Relaxed structures from a DFT study of interstitial H near the interface of amorphous SiO2 on amorphous InGaZnO4

They can include metastable forms and reference structures, such as a clean host or a free molecule. Learned potentials proposed many of the starting structures, and made any amorphous part.

A periodic cell (Ga20HIn20O150Si35Zn20, charge +1), relaxed in r2SCAN:
246
Lattice="11 0 0 0 11 0 0 0 26.3236" pbc="T T T"
Si 9.327 10.1 0.12
O 4.765 10.305 0.059
O 7.634 9.982 0.189
O 6.729 1.907 0.406
O 9.772 0.568 0.478
O 1.561 7.487 0.52
Zn 8.849 2.17 0.61
O 4.652 3.763 0.573
Zn 0.457 5.794 0.588
Ga 6.29 0.172 0.735
O 2.171 2.517 0.734
O 2.117 10.437 0.822
In 5.412 5.812 0.921
O 9.551 6.039 0.994
O 6.639 7.493 1.16
O 10.013 9.047 1.179
In 8.632 7.586 1.894
Ga 0.934 8.732 1.899
Zn 3.022 3.887 1.975
In 1.916 1.014 2.202
O 9.071 3.246 2.196
O 1.081 4.744 2.199
O 6.068 10.792 2.501
O 4.329 5.416 2.686
Zn 4.64 9.381 2.708
O 2.746 8.463 2.833
Ga 10.715 3.621 2.874
O 10.992 7.49 3.096
O 6.026 2.849 3.178
O 0.753 10.251 3.152
O 3.529 10.94 3.347
O 0.487 2.032 3.355
Zn 7.883 2.496 3.478
O 3.168 2.55 3.451
O 8.179 8.547 3.682
Ga 5.58 4.52 3.789
Zn 3.692 6.999 3.752
O 7.042 5.634 3.926
Zn 0.833 5.918 3.893
Zn 7.434 10.296 3.852
In 5.058 1.213 4.018
O 8.576 0.836 4.233
Ga 2.27 9.836 4.152
O 5.161 8.23 4.284
O 10.395 4.536 4.518
In 10.658 0.613 4.659
In 9.98 8.179 4.794
O 2.442 6.14 4.944
Zn 6.863 7.409 4.877
Ga 2.567 2.208 5.167
O 6.21 10.902 5.293
O 1.754 0.566 5.421
In 8.431 4.938 5.386
O 4.8 4.582 5.462
O 7.319 3.154 5.594
O 2.643 9.014 5.717
O 10.505 9.863 5.787
O 4.263 1.879 5.93
O 8.616 6.955 5.87
Zn 5.082 9.326 5.975
O 0.21 7.012 6.118
O 10.117 1.865 6.316
O 1.898 3.552 6.305
Zn 10.889 3.658 6.33
Ga 3.187 4.979 6.279
In 7.931 1.217 6.351
Ga 1.917 7.518 6.515
Ga 5.678 3.51 6.742
O 6.246 7.959 6.977
O 9.472 4.77 7.315
In 2.017 10.489 7.261
O 3.038 6.377 7.451
Ga 10.01 6.632 7.509
O 6.169 1.836 7.618
O 4.266 10.152 7.562
O 8.129 10.548 7.604
Ga 4.538 0.977 7.663
O 6.623 4.901 7.688
Zn 10.014 9.856 7.664
O 4.044 3.901 7.915
Ga 7.532 8.833 7.955
O 1.61 8.615 8.193
O 2.777 1.256 8.271
Zn 10.392 1.664 8.325
Zn 5.692 6.582 8.333
O 9.233 8.128 8.304
Ga 2.416 3.05 8.422
O 8.526 2.206 8.489
O 0.337 10.992 8.479
Ga 7.995 4.012 8.62
O 0.581 3.247 8.748
O 0.371 6.169 8.8
Ga 6.9 1.41 9.404
In 2.307 6.941 9.396
O 4.381 7.617 9.47
O 5.084 0.695 9.679
Ga 10.797 4.669 9.654
O 6.842 9.03 9.679
In 4.769 9.61 9.696
Zn 4.88 4.07 9.84
O 6.663 3.254 9.945
Zn 0.897 9.599 9.936
O 8.966 4.89 9.958
O 3.138 3.058 10.245
O 6.305 6.071 10.428
O 3.511 5.572 10.628
O 2.849 10.092 10.712
In 3.102 1.114 10.846
O 10.267 10.235 10.835
O 7.688 0.637 10.919
In 8.322 9.546 11.021
O 1.406 8.003 11.085
Ga 7.936 5.807 11.241
Ga 4.807 6.773 11.241
O 0.579 4.94 11.32
O 9.75 2.508 11.41
Zn 2.429 4.252 11.578
Ga 10.489 0.846 11.72
O 8.965 7.287 11.68
In 7.726 2.642 11.822
O 1.216 1.493 11.885
O 4.768 8.504 12.031
O 5.671 2.523 12.342
In 0.223 6.859 12.332
Zn 10.672 3.768 12.593
O 7.587 4.63 12.626
In 2.678 8.989 12.677
O 3.582 1.024 12.949
O 7.571 9.312 13.075
O 4.665 5.835 13.192
O 9.871 0.015 13.357
O 2.229 6.934 13.4
O 5.939 0.12 13.536
Si 5.053 1.492 13.472
O 2.531 4.238 13.474
Ga 5.701 9.234 13.501
O 10.273 5.484 13.617
Zn 8.663 7.804 13.57
O 10.532 8.385 13.682
Zn 7.891 0.179 13.831
O 1.358 10.29 13.795
In 1.776 1.606 13.948
In 5.934 4.095 13.918
Si 3.135 5.678 13.923
H 5.516 6.797 13.929
O 8.191 2.092 14.027
O 10.86 2.629 14.125
Si 10.815 9.908 14.134
O 6.209 7.429 14.388
O 4.046 9.256 14.482
O 5.047 2.413 14.771
Si 9.464 2.543 14.958
Si 9.752 5.455 15.139
O 8.551 6.644 15.223
O 9.107 4.034 15.507
O 3.446 5.74 15.514
O 6.402 5.09 15.61
Si 6.934 6.559 15.644
O 10.319 10.036 15.685
O 2.092 1.917 15.889
Si 4.047 9.681 16.073
O 9.718 1.561 16.213
O 10.932 5.804 16.156
O 5.373 10.594 16.226
O 7.868 10.8 16.419
O 2.726 10.46 16.541
Si 9.476 0.026 16.651
O 4.311 3.738 17.038
Si 3.55 5.142 17.023
O 6.664 7.325 17.02
O 4.267 8.426 17.047
Si 2.441 0.971 17.122
Si 6.48 0.21 17.215
O 6.269 1.805 17.361
O 2.033 4.999 17.59
Si 0.519 5.564 17.64
Si 4.914 2.539 17.915
Si 5.271 7.476 17.878
O 3.755 1.41 17.982
O 4.447 6.098 17.991
O 1.225 0.934 18.183
O 9.883 10.772 18.18
O 0.52 7.038 18.306
O 10.551 4.569 18.478
O 6.451 10.543 18.688
Si 10.891 0.724 19.043
O 10.053 2.089 19.272
O 5.772 8.085 19.294
O 5.322 3.11 19.382
O 2.586 8.109 19.601
Si 1.132 7.402 19.743
Si 10.325 3.597 19.757
Si 5.871 9.616 19.878
O 4.338 9.96 20.284
O 3.117 4.045 20.417
O 0.265 0.053 20.452
O 0.155 8.424 20.522
O 1.315 6.041 20.58
O 0.654 3.525 20.662
Si 4.698 3.869 20.651
O 9.111 4.138 20.704
O 5.275 5.375 20.852
Si 3.328 8.837 20.854
Si 1.767 4.586 21.091
O 6.722 9.79 21.23
Si 0.609 9.756 21.34
O 4.063 7.676 21.731
O 2.186 9.612 21.697
O 4.962 3.02 22.001
Si 5.023 6.416 22.067
Si 8.824 3.981 22.292
O 6.489 6.967 22.425
O 7.536 3.052 22.538
O 1.923 4.708 22.688
O 10.834 9.854 22.731
O 6.069 0.842 22.849
Si 6.752 10.376 22.766
O 8.909 8.057 22.861
Si 6.101 2.44 22.986
O 10.162 3.429 23.01
O 8.549 5.424 23.046
O 8.332 10.621 23.082
Si 7.859 6.901 23.237
O 4.373 5.57 23.318
Si 9.438 9.501 23.418
O 6.093 9.374 23.828
Si 2.925 5.064 23.891
O 5.764 2.886 24.513
Si 10.577 3.439 24.583
O 2.365 6.354 24.715
O 0.746 2.353 24.828
O 2.976 3.705 24.792
O 7.579 6.944 24.845
O 9.703 9.462 25.002
O 3 0.929 25.136
O 2.839 9.092 25.079
O 10.913 4.931 25.179
O 9.141 3.171 25.332
Si 2.256 2.377 25.436
In 8.713 5.274 25.629
In 6.184 8.474 25.639
Si 2.758 7.578 25.705
Si 3.162 10.48 25.901
Si 5.95 3.22 26.085
O 4.313 7.284 26.18
O 6.881 4.56 26.303

A periodic cell (Ga20HIn20O150Si35Zn20, charge -1), relaxed in r2SCAN:
246
Lattice="11 0 0 0 11 0 0 0 26.3236" pbc="T T T"
O 4.802 10.298 0.007
Si 9.332 10.056 0.105
O 7.641 9.954 0.172
O 9.784 0.534 0.399
O 6.754 1.877 0.406
O 1.557 7.473 0.517
Zn 8.868 2.131 0.625
O 4.667 3.729 0.567
Zn 0.462 5.77 0.618
Ga 6.306 0.144 0.743
O 2.187 2.514 0.735
O 2.163 10.461 0.805
In 5.419 5.777 0.936
O 9.555 6.015 0.991
O 6.675 7.438 1.139
O 10.01 9.021 1.18
In 8.654 7.552 1.93
Ga 0.926 8.68 1.944
Zn 2.984 3.881 2.018
In 1.916 0.998 2.21
O 9.037 3.213 2.197
O 1.052 4.717 2.219
O 6.069 10.757 2.494
O 4.304 5.38 2.672
Zn 4.632 9.361 2.747
O 2.705 8.438 2.843
Ga 10.682 3.588 2.887
O 10.939 7.441 3.09
O 0.754 10.236 3.119
O 6.002 2.817 3.159
O 0.435 1.981 3.318
O 3.522 10.912 3.33
O 3.133 2.522 3.462
Zn 7.862 2.458 3.504
O 8.171 8.538 3.688
Ga 5.554 4.484 3.791
Zn 3.665 6.972 3.755
O 7.019 5.598 3.907
Zn 7.402 10.27 3.909
In 5.037 1.19 4.025
Zn 0.769 5.881 3.979
O 8.573 0.798 4.247
O 5.151 8.177 4.247
Ga 2.245 9.842 4.178
O 10.343 4.484 4.521
In 10.656 0.579 4.681
In 9.956 8.159 4.813
O 2.436 6.096 4.929
Zn 6.833 7.375 4.889
Ga 2.576 2.201 5.209
O 6.129 10.853 5.278
O 1.785 0.539 5.4
In 8.377 4.906 5.404
O 4.772 4.56 5.451
O 7.29 3.1 5.568
O 2.731 8.974 5.691
O 10.762 9.77 5.735
O 8.596 6.925 5.84
O 4.287 1.895 5.934
Zn 5.01 9.282 5.997
O 0.216 6.922 6.055
O 10.132 1.818 6.338
O 1.86 3.555 6.274
Ga 3.17 4.961 6.313
In 7.947 1.22 6.396
Zn 10.873 3.618 6.365
Ga 1.917 7.499 6.49
Ga 5.625 3.466 6.741
O 6.23 7.913 6.92
O 8.314 10.358 7.189
O 9.444 4.726 7.288
In 2.037 10.445 7.272
O 3.069 6.395 7.437
Ga 10.054 6.557 7.499
O 6.152 1.787 7.638
O 6.601 4.88 7.627
Zn 10.149 9.714 7.609
O 4.249 10.139 7.6
Ga 4.504 0.951 7.705
Ga 7.583 8.792 7.82
O 3.998 3.875 7.898
O 1.512 8.568 8.086
O 2.728 1.263 8.177
Zn 5.602 6.613 8.335
O 9.26 8.05 8.252
Zn 10.365 1.606 8.379
O 8.492 2.189 8.481
Ga 2.39 3.024 8.496
O 0.337 10.948 8.485
Ga 7.961 4.018 8.611
O 0.414 6.052 8.722
O 0.541 3.205 8.783
In 2.261 7.007 9.408
O 4.331 7.698 9.432
Ga 6.78 1.496 9.469
O 6.936 9.25 9.481
O 4.996 0.742 9.716
Ga 10.765 4.649 9.692
Zn 4.84 4.171 9.846
O 6.616 3.329 9.931
O 8.923 4.94 9.926
In 4.847 9.632 9.851
Zn 0.839 9.7 10.04
O 3.12 3.016 10.269
O 6.199 6.125 10.39
O 3.49 5.541 10.477
O 2.808 10.099 10.781
O 7.611 0.75 10.926
O 10.225 10.432 10.87
In 3.11 1.111 11.007
O 1.126 8.004 10.966
In 8.292 9.671 10.98
Ga 7.845 5.897 11.189
O 0.52 4.984 11.346
Ga 4.706 6.894 11.282
O 9.741 2.583 11.466
Zn 2.388 4.325 11.51
O 8.861 7.357 11.674
H 3.269 7.561 11.758
O 5.304 8.724 11.828
Ga 10.54 0.956 11.861
In 7.709 2.724 11.857
O 1.25 1.619 11.996
O 5.673 2.577 12.363
In 0.063 6.923 12.354
O 7.524 4.716 12.575
Zn 10.587 3.872 12.658
In 2.652 8.909 12.735
O 7.728 9.611 12.984
O 3.6 1.128 13.079
O 4.446 5.793 13.099
O 2.413 4.162 13.448
O 9.998 0.157 13.489
O 1.962 6.826 13.547
Ga 5.858 9.309 13.48
Si 5.093 1.6 13.555
Zn 8.506 7.916 13.586
O 5.964 0.235 13.709
O 10.135 5.53 13.661
O 10.387 8.441 13.698
Zn 7.956 0.313 13.84
O 1.393 10.151 13.789
In 5.841 4.325 13.858
Si 3.002 5.64 13.924
In 1.898 2.067 13.998
O 8.233 2.192 14.057
O 10.872 2.773 14.217
Si 10.849 9.919 14.163
O 6.647 7.798 14.401
O 4.124 9.223 14.416
O 5.038 2.615 14.786
Si 9.477 2.61 15.033
Si 9.731 5.493 15.225
O 6.336 5.337 15.524
O 3.37 5.606 15.508
O 8.642 6.691 15.478
O 9.089 4.07 15.633
Si 6.981 6.768 15.62
O 10.399 10.046 15.739
O 2.09 2.03 15.988
Si 4.064 9.672 15.995
O 0.04 5.722 16.136
O 9.723 1.573 16.252
O 5.402 10.539 16.265
O 2.768 10.524 16.424
O 7.91 10.775 16.46
Si 9.516 0.024 16.665
Si 3.562 5.104 17.031
O 6.617 7.43 17.05
O 4.167 8.425 17.011
Si 2.478 0.981 17.111
O 4.382 3.739 17.11
Si 6.513 0.171 17.224
O 6.304 1.771 17.363
Si 0.568 5.525 17.635
O 2.069 4.929 17.666
Si 5.208 7.511 17.843
Si 4.961 2.503 17.934
O 3.794 1.383 17.994
O 4.414 6.118 17.977
O 1.287 0.856 18.205
O 9.907 10.765 18.206
O 0.576 7.012 18.29
O 10.566 4.578 18.5
O 6.468 10.545 18.721
Si 10.94 0.694 19.048
O 10.126 2.075 19.278
O 5.664 8.105 19.295
O 5.37 3.038 19.422
O 2.614 8.149 19.593
Si 1.182 7.396 19.719
Si 10.351 3.588 19.758
Si 5.859 9.616 19.887
O 3.138 3.969 20.434
O 4.348 9.999 20.36
O 0.291 0.03 20.473
O 0.184 8.392 20.512
O 1.414 6.046 20.566
O 0.663 3.548 20.688
Si 4.722 3.818 20.662
O 9.116 4.088 20.705
O 5.268 5.338 20.85
Si 3.348 8.84 20.87
Si 1.808 4.58 21.088
O 6.739 9.746 21.231
Si 0.623 9.721 21.343
O 4.072 7.655 21.729
O 2.193 9.576 21.731
O 4.987 2.992 22.027
Si 5.033 6.394 22.053
Si 8.84 3.935 22.293
O 6.508 6.934 22.387
O 7.564 2.989 22.547
O 1.954 4.716 22.685
O 10.837 9.807 22.73
O 8.923 8.007 22.839
Si 6.761 10.326 22.765
O 6.081 0.794 22.858
Si 6.124 2.393 23
O 10.179 3.402 23.019
O 8.548 5.379 23.032
O 8.34 10.571 23.09
Si 7.864 6.858 23.22
O 4.401 5.563 23.323
Si 9.444 9.445 23.415
O 6.105 9.314 23.817
Si 2.948 5.067 23.896
O 5.79 2.845 24.52
Si 10.597 3.426 24.593
O 2.386 6.36 24.709
O 0.776 2.348 24.825
O 2.996 3.709 24.792
O 7.579 6.905 24.823
O 9.702 9.381 24.997
O 3.035 0.937 25.115
O 2.855 9.086 25.08
O 10.929 4.922 25.177
O 9.167 3.151 25.348
Si 2.284 2.376 25.442
In 8.72 5.253 25.635
In 6.195 8.444 25.649
Si 2.765 7.576 25.717
Si 3.193 10.485 25.887
Si 5.969 3.189 26.094
O 4.316 7.27 26.202
O 6.893 4.534 26.297

A periodic cell (Ga20HIn20O150Si35Zn20, charge -1), relaxed in r2SCAN:
246
Lattice="11 0 0 0 11 0 0 0 26.3236" pbc="T T T"
O 4.758 10.312 0.042
Si 9.312 10.086 0.102
O 7.62 9.977 0.165
O 9.752 0.563 0.423
O 6.715 1.901 0.371
O 1.544 7.489 0.518
Zn 8.832 2.16 0.621
O 4.639 3.762 0.551
Zn 0.449 5.79 0.609
Ga 6.28 0.17 0.726
O 2.167 2.526 0.727
O 2.11 10.462 0.804
In 5.402 5.802 0.932
O 9.542 6.03 1
O 6.652 7.467 1.147
O 9.991 9.046 1.173
In 8.64 7.575 1.922
Ga 0.918 8.715 1.923
Zn 2.981 3.894 1.999
In 1.899 1.018 2.203
O 9.018 3.242 2.194
O 1.047 4.737 2.208
O 6.07 10.786 2.485
O 4.299 5.402 2.673
Zn 4.634 9.377 2.724
O 2.707 8.461 2.83
Ga 10.668 3.617 2.875
O 5.994 2.843 3.147
O 10.937 7.474 3.083
O 0.739 10.249 3.131
O 0.415 2.005 3.297
O 3.522 10.931 3.312
O 3.126 2.534 3.441
Zn 7.853 2.487 3.509
Zn 3.658 6.994 3.747
O 8.156 8.55 3.687
Ga 5.551 4.507 3.789
O 7.012 5.625 3.92
Zn 0.769 5.908 3.95
Zn 7.401 10.29 3.888
In 5.04 1.205 4.008
O 8.559 0.82 4.248
Ga 2.251 9.86 4.156
O 5.139 8.204 4.25
O 10.338 4.522 4.507
In 10.648 0.614 4.67
In 9.954 8.193 4.799
O 2.419 6.133 4.923
Zn 6.827 7.397 4.895
Ga 2.58 2.218 5.192
O 6.136 10.866 5.274
O 1.773 0.56 5.376
O 4.762 4.582 5.447
In 8.377 4.928 5.407
O 7.282 3.123 5.554
O 2.687 9.008 5.693
O 10.639 9.831 5.765
O 4.293 1.908 5.913
O 8.599 6.953 5.854
Zn 5.012 9.299 5.985
O 0.2 6.987 6.066
O 1.857 3.579 6.23
O 10.12 1.858 6.32
Ga 3.153 4.981 6.292
In 7.941 1.242 6.387
Zn 10.878 3.653 6.353
Ga 1.9 7.532 6.499
Ga 5.609 3.476 6.729
O 6.219 7.924 6.931
O 9.449 4.76 7.283
In 2.011 10.481 7.253
O 3.04 6.408 7.424
O 8.217 10.457 7.387
Ga 10.007 6.614 7.482
O 6.147 1.81 7.63
O 6.598 4.878 7.624
O 4.249 10.136 7.593
Ga 4.519 0.95 7.697
Zn 10.082 9.796 7.651
O 3.987 3.895 7.896
Ga 7.525 8.823 7.87
O 2.747 1.279 8.132
O 1.548 8.61 8.136
O 9.222 8.106 8.274
Zn 10.37 1.648 8.367
Zn 5.674 6.607 8.374
O 8.494 2.204 8.459
Ga 2.402 3.019 8.503
O 0.338 10.993 8.463
Ga 7.939 4.008 8.612
O 0.56 3.25 8.734
O 0.373 6.134 8.72
In 2.273 6.972 9.378
Ga 6.819 1.458 9.454
O 4.34 7.649 9.479
Ga 10.752 4.684 9.632
O 6.859 9.125 9.571
O 5.028 0.719 9.707
Zn 4.837 4.107 9.84
In 4.772 9.615 9.812
O 6.613 3.292 9.934
O 8.922 4.897 9.911
Zn 0.963 9.682 10.031
O 3.139 3.005 10.273
O 6.279 6.118 10.361
O 3.48 5.539 10.482
O 2.846 10.145 10.766
O 10.319 10.357 10.828
O 7.682 0.687 10.882
In 8.399 9.582 10.888
In 3.199 1.131 11.106
O 1.392 7.998 11.063
Ga 7.902 5.837 11.216
O 0.507 4.991 11.277
Ga 4.763 6.742 11.278
O 9.767 2.527 11.425
Zn 2.357 4.321 11.488
O 8.966 7.281 11.625
Ga 10.585 0.908 11.832
In 7.726 2.673 11.857
O 1.288 1.589 11.989
O 4.796 8.562 11.98
O 5.683 2.478 12.38
In 0.228 6.868 12.398
Zn 10.615 3.845 12.607
O 7.536 4.654 12.588
In 2.73 8.849 12.77
O 7.628 9.422 12.803
O 4.58 5.867 12.957
O 3.62 1.17 13.192
O 9.96 0.028 13.394
O 2.176 4.258 13.389
O 2.235 6.816 13.356
O 5.949 0.047 13.544
Zn 8.538 7.832 13.522
Ga 5.79 9.152 13.495
Zn 7.934 0.171 13.631
Si 5.183 1.481 13.602
O 10.185 5.495 13.636
O 10.416 8.356 13.688
O 1.393 10.09 13.761
Si 3.213 5.521 13.928
O 8.245 2.047 13.978
In 1.902 2.157 13.994
In 5.865 4.206 13.954
O 10.841 2.683 14.137
Si 10.854 9.852 14.132
H 4.066 4.201 14.374
O 6.682 7.74 14.392
O 4.122 9.189 14.52
O 5.447 2.315 14.914
Si 9.455 2.527 14.963
Si 9.743 5.429 15.19
O 9.062 4.002 15.526
O 8.671 6.641 15.457
O 6.37 5.311 15.567
O 3.272 5.895 15.556
Si 7.016 6.736 15.636
O 10.356 10.004 15.691
O 2.087 2.09 15.977
O 0.039 5.636 16.123
Si 4.079 9.725 16.065
O 9.73 1.535 16.209
O 5.399 10.64 16.256
O 2.768 10.577 16.457
O 7.902 10.768 16.517
Si 9.51 10.995 16.643
O 4.386 3.816 16.975
Si 3.568 5.204 16.995
O 6.648 7.448 17.042
Si 2.487 1.053 17.108
O 4.229 8.536 17.143
Si 6.511 0.23 17.245
O 6.347 1.829 17.437
Si 0.58 5.507 17.624
O 2.097 4.958 17.679
Si 4.974 2.607 17.86
Si 5.262 7.539 17.878
O 3.809 1.486 17.959
O 4.449 6.155 17.987
O 1.307 0.95 18.216
O 9.971 10.753 18.168
O 0.541 7.002 18.267
O 10.585 4.556 18.494
O 6.425 10.568 18.731
Si 10.95 0.72 19.025
O 10.09 2.071 19.273
O 5.333 3.194 19.343
O 5.74 8.096 19.339
O 2.577 8.105 19.605
Si 1.122 7.395 19.707
Si 10.349 3.579 19.754
Si 5.845 9.628 19.896
O 4.315 9.971 20.335
O 3.122 4.075 20.444
O 0.299 0.059 20.453
O 0.137 8.426 20.475
Si 4.707 3.896 20.628
O 1.288 6.053 20.586
O 0.661 3.522 20.688
O 9.119 4.109 20.696
O 5.289 5.394 20.864
Si 3.311 8.827 20.863
Si 1.761 4.605 21.095
Si 0.594 9.742 21.317
O 6.702 9.792 21.254
O 2.158 9.572 21.718
O 4.034 7.667 21.753
O 4.981 3.019 21.964
Si 5.013 6.423 22.076
Si 8.825 3.969 22.278
O 6.47 6.984 22.448
O 7.547 3.028 22.535
O 1.906 4.737 22.694
O 10.803 9.844 22.702
O 8.897 8.048 22.844
Si 6.728 10.372 22.782
O 6.052 0.842 22.871
Si 6.098 2.442 22.971
O 10.158 3.432 23.017
O 8.531 5.415 23.015
O 8.309 10.612 23.108
Si 7.853 6.89 23.23
O 4.37 5.565 23.324
Si 9.421 9.489 23.409
O 6.066 9.374 23.844
Si 2.917 5.073 23.892
O 5.754 2.911 24.489
Si 10.571 3.443 24.589
O 2.365 6.361 24.722
O 0.741 2.356 24.826
O 2.965 3.708 24.781
O 7.59 6.935 24.839
O 9.7 9.432 24.991
O 2.999 0.939 25.118
O 2.832 9.095 25.08
O 10.908 4.934 25.182
O 9.139 3.171 25.341
Si 2.252 2.382 25.434
In 8.706 5.27 25.641
In 6.182 8.462 25.647
Si 2.749 7.586 25.715
Si 3.157 10.491 25.893
Si 5.937 3.222 26.067
O 4.303 7.289 26.196
O 6.872 4.558 26.294

A periodic cell (Ga20HIn20O150Si35Zn20, charge -1), relaxed in r2SCAN:
246
Lattice="11 0 0 0 11 0 0 0 26.3236" pbc="T T T"
O 4.752 10.337 0.03
Si 9.314 10.097 0.122
O 7.624 10.016 0.155
O 9.778 0.571 0.424
O 6.727 1.929 0.372
O 1.531 7.512 0.491
Zn 8.844 2.162 0.617
O 4.629 3.772 0.561
Zn 0.467 5.805 0.594
Ga 6.277 0.199 0.715
O 2.135 2.539 0.709
O 2.099 10.48 0.78
In 5.395 5.835 0.957
O 9.571 6.038 1.021
O 6.66 7.493 1.163
O 9.975 9.051 1.195
Ga 0.883 8.728 1.916
Zn 2.987 3.914 1.972
In 8.643 7.559 1.976
In 1.878 1.035 2.182
O 9.032 3.274 2.167
O 1.069 4.77 2.199
O 6.055 10.828 2.47
O 4.273 5.431 2.683
Zn 4.614 9.407 2.658
O 2.659 8.476 2.812
Ga 10.675 3.658 2.857
O 6.001 2.904 3.143
O 10.922 7.497 3.106
O 0.712 10.284 3.117
O 0.438 2.059 3.313
O 3.505 10.951 3.284
O 3.137 2.558 3.411
Zn 7.854 2.532 3.482
Zn 3.639 7.029 3.726
O 8.155 8.579 3.727
Ga 5.556 4.563 3.787
O 7.02 5.688 3.904
Zn 0.792 5.938 3.921
Zn 7.392 10.325 3.851
In 5.015 1.258 3.965
Ga 2.236 9.877 4.122
O 8.55 0.859 4.216
O 5.113 8.258 4.197
O 10.349 4.572 4.496
In 10.629 0.638 4.638
In 9.961 8.212 4.839
Zn 6.809 7.447 4.864
O 2.411 6.188 4.96
Ga 2.53 2.263 5.14
O 6.139 10.949 5.25
O 1.75 0.601 5.354
In 8.394 4.984 5.383
O 4.769 4.635 5.455
O 7.279 3.187 5.58
O 2.652 9.051 5.68
O 10.626 9.877 5.793
O 4.239 1.952 5.891
O 8.598 6.998 5.932
Zn 5.009 9.376 5.886
O 0.214 7.026 6.143
O 1.834 3.611 6.229
In 7.898 1.242 6.338
O 10.098 1.879 6.302
Zn 10.847 3.677 6.307
Ga 3.144 4.987 6.283
Ga 1.94 7.551 6.491
Ga 5.631 3.522 6.715
O 6.146 7.956 6.858
In 1.938 10.521 7.203
O 9.431 4.781 7.318
O 3.184 6.462 7.421
O 8.095 10.47 7.444
Ga 9.994 6.644 7.522
O 4.228 10.178 7.512
Ga 4.473 1.003 7.599
O 6.11 1.841 7.601
Zn 9.966 9.868 7.626
O 6.52 4.919 7.705
Ga 7.485 8.755 7.847
O 3.962 3.94 7.912
Zn 5.321 6.597 8.067
O 2.729 1.276 8.198
O 1.628 8.623 8.172
Zn 10.357 1.688 8.321
O 9.207 8.141 8.347
O 8.471 2.213 8.435
O 0.284 -0.001 8.455
Ga 2.408 3.042 8.522
Ga 7.942 4.035 8.591
O 0.569 3.236 8.79
O 0.37 6.141 8.784
Ga 6.822 1.438 9.373
In 2.274 6.947 9.392
O 4.358 7.61 9.549
O 6.803 9.026 9.563
In 4.742 9.613 9.574
O 5.034 0.7 9.679
Ga 10.761 4.663 9.663
Zn 4.902 4.193 9.836
O 6.638 3.254 9.946
Zn 0.909 9.636 9.886
O 8.926 4.85 9.964
O 3.197 3.04 10.296
O 3.4 5.59 10.639
O 6.207 5.936 10.592
O 2.844 10.104 10.682
O 7.68 0.642 10.821
In 8.39 9.583 10.76
O 10.346 10.266 10.877
In 3.234 1.108 10.98
O 1.311 7.981 11.062
O 0.513 4.926 11.348
Ga 7.895 5.759 11.266
Ga 4.742 6.717 11.345
O 9.786 2.45 11.441
Zn 2.347 4.239 11.552
O 8.964 7.199 11.691
Ga 10.623 0.843 11.804
In 7.744 2.606 11.763
O 1.324 1.541 11.976
O 4.671 8.443 12.209
In 0.112 6.848 12.336
O 5.745 2.367 12.392
In 2.578 8.939 12.527
Zn 10.531 3.796 12.623
O 7.664 4.538 12.654
O 7.619 9.445 12.73
O 3.624 1.005 13.112
O 4.574 5.649 13.132
O 9.995 0.023 13.423
O 2.215 6.861 13.412
Ga 5.864 9.152 13.442
O 2.441 4.139 13.514
Zn 8.541 7.872 13.516
Zn 7.964 0.171 13.584
Si 5.128 1.436 13.591
O 10.246 5.455 13.678
O 10.423 8.348 13.714
O 5.928 0.007 13.771
O 1.424 10.076 13.839
In 5.979 4.144 13.903
Si 3.113 5.591 13.912
In 1.905 1.996 13.981
O 8.223 2.022 14.03
O 10.864 2.657 14.166
Si 10.863 9.838 14.168
O 6.693 7.777 14.426
O 5.14 2.453 14.824
O 4.05 8.996 14.848
H 3.785 8.063 14.912
Si 9.467 2.494 14.981
Si 9.756 5.4 15.21
O 6.326 5.304 15.526
O 3.415 5.73 15.522
O 8.659 6.599 15.452
O 9.078 3.974 15.551
Si 7.015 6.711 15.632
O 10.36 9.98 15.726
O 2.14 1.991 15.966
O 9.735 1.51 16.237
O 0.04 5.639 16.153
Si 4.053 9.706 16.378
O 5.354 10.627 16.366
O 7.901 10.736 16.553
O 2.716 10.513 16.686
Si 9.513 10.973 16.673
O 4.407 3.747 17.034
Si 3.612 5.133 17.028
O 6.647 7.403 17.051
Si 2.459 1.058 17.202
Si 6.534 0.191 17.311
O 4.251 8.51 17.408
O 6.333 1.789 17.452
Si 0.587 5.491 17.649
O 2.118 4.964 17.655
Si 4.978 2.558 17.946
O 4.499 6.088 18.009
Si 5.337 7.459 17.997
O 3.789 1.465 18.053
O 9.974 10.741 18.199
O 1.25 1.061 18.269
O 0.545 6.983 18.294
O 10.617 4.507 18.499
O 6.462 10.509 18.777
Si 10.91 0.731 19.078
O 10.018 2.057 19.336
O 5.365 3.159 19.405
O 5.876 8.009 19.43
O 2.582 8.045 19.647
Si 1.113 7.365 19.746
Si 10.344 3.566 19.785
Si 5.904 9.565 19.959
O 4.354 9.886 20.324
O 3.126 4.071 20.419
O 0.298 0.046 20.477
O 0.146 8.415 20.504
O 1.247 6.005 20.595
O 0.673 3.474 20.694
Si 4.704 3.882 20.672
O 9.127 4.149 20.698
O 5.295 5.376 20.895
Si 3.321 8.786 20.891
Si 1.763 4.57 21.105
Si 0.606 9.732 21.346
O 6.747 9.798 21.299
O 2.18 9.577 21.715
O 4.035 7.636 21.788
O 4.942 3.001 22.004
Si 5.031 6.405 22.117
Si 8.815 3.998 22.283
O 7.519 3.073 22.51
O 6.48 6.992 22.462
O 1.937 4.72 22.692
O 10.831 9.836 22.734
O 8.898 8.074 22.85
Si 6.766 10.393 22.826
O 6.081 0.857 22.886
Si 6.096 2.458 22.997
O 10.144 3.439 23.004
O 8.543 5.445 23.001
O 8.348 10.641 23.137
Si 7.865 6.91 23.251
O 4.393 5.545 23.355
Si 9.441 9.497 23.442
Si 2.924 5.076 23.91
O 6.096 9.386 23.863
O 5.758 2.932 24.504
Si 10.562 3.454 24.58
O 2.367 6.385 24.694
O 0.735 2.364 24.79
O 2.962 3.717 24.792
O 7.61 6.947 24.855
O 9.716 9.427 25.017
O 2.992 0.953 25.095
O 2.833 9.114 25.056
O 10.909 4.942 25.167
O 9.131 3.181 25.331
Si 2.236 2.386 25.423
In 8.708 5.278 25.687
Si 2.745 7.607 25.702
In 6.191 8.476 25.675
Si 3.151 10.507 25.878
Si 5.934 3.247 26.087
O 4.296 7.308 26.188
O 6.859 4.587 26.301
